Relaxed surfaces of SiFe6Co (R3m)

Miller indices refer to the conventional cell with roughly a = 4.0 Å, c = 19.6 Å. A slab's termination, or an adsorbate's site, needn't be the most stable one. Unless it was free, the lattice is the bulk crystal's, which may come from another functional.

A (10-11) slab (4 Co, 24 Fe and 4 Si atoms, net moment 69.1 μB), relaxed in r2SCAN+rVV10 with the first 12 atoms held:
32
Lattice="3.9745 0 0 -1.9872 6.6645 0 0 0 27.2755" pbc="T T F"
Fe 0 2.361 11.317
Fe 1.987 6.625 11.737
Fe 1.987 4.216 12.158
Co 1.987 1.806 12.579
Fe 0 6.08 12.997
Fe 0 3.634 13.424
Si 0 1.191 13.851
Fe 1.987 5.411 14.278
Fe 1.987 2.954 14.708
Fe 1.987 0.553 15.127
Fe 0 4.809 15.548
Co 0 2.399 15.969
Si 0 0.101 7.256
Fe 1.987 4.324 7.46
Fe 1.987 1.796 7.936
Fe 0 5.961 8.232
Fe 0 3.585 8.682
Co 0 1.221 9.233
Fe 1.987 5.463 9.607
Fe 1.987 3.021 9.999
Si 1.987 0.582 10.47
Fe 0 4.809 10.87
Fe 0 0.009 16.408
Fe 1.987 4.233 16.815
Si 1.987 1.778 17.206
Fe 0 6.01 17.731
Fe 0 3.538 18.039
Fe 0 1.174 18.63
Fe 1.987 5.369 19.019
Co 1.987 2.95 19.317
Fe 1.987 0.451 19.823
Fe 0 4.394 20.185
